Relaxed crystal structures

Rb3AuO2 (P42/mnm), relaxed in r2SCAN+rVV10:
{"group": "P4_2/mnm", "cell": {"a": 6.462, "c": 7.057}, "sites": [["Rb", "2a", 0, 0, 0], ["Rb", "4d", 0, 0.5, 0.25], ["Au", "2b", 0, 0, 0.5], ["O", "4f", 0.282, 0.282, 0]]}

RbKO (Pnma), relaxed in r2SCAN+rVV10:
{"group": "Pnma", "cell": {"a": 7.077, "b": 4.368, "c": 8.037}, "sites": [["Rb", "4c", 0.4758, 0.25, 0.8295], ["K", "4c", 0.8566, 0.25, 0.0775], ["O", "4c", 0.2358, 0.25, 0.1046]]}

Rb2O (Pnma), relaxed in r2SCAN+rVV10:
{"group": "Pnma", "cell": {"a": 7.09, "b": 4.561, "c": 8.521}, "sites": [["Rb", "4c", 0.4869, 0.25, 0.8385], ["Rb", "4c", 0.8596, 0.25, 0.0837], ["O", "4c", 0.2573, 0.25, 0.0977]]}

Rb2O (P21/c), relaxed in r2SCAN+rVV10:
{"group": "P2_1/c", "cell": {"a": 6.71, "b": 6.826, "c": 6.541, "beta": 94.96}, "sites": [["O", "4e", 0.2707, 0.0322, 0.2143], ["Rb", "4e", 0.111, 0.4095, 0.2769], ["Rb", "4e", 0.4581, 0.7604, 0.4947]]}

CsRbO (P21/c), relaxed in r2SCAN+rVV10:
{"group": "P2_1/c", "cell": {"a": 6.922, "b": 6.85, "c": 6.638, "beta": 92.17}, "sites": [["O", "4e", 0.2744, 0.0236, 0.2335], ["Cs", "4e", 0.112, 0.4199, 0.2566], ["Rb", "4e", 0.4636, 0.7548, 0.4974]]}

Rb2O (P21/c), relaxed in r2SCAN:
{"group": "P2_1/c", "cell": {"a": 6.8, "b": 6.915, "c": 6.67, "beta": 96.38}, "sites": [["O", "4e", 0.2727, 0.0334, 0.208], ["Rb", "4e", 0.106, 0.401, 0.2886], ["Rb", "4e", 0.4574, 0.7617, 0.4922]]}
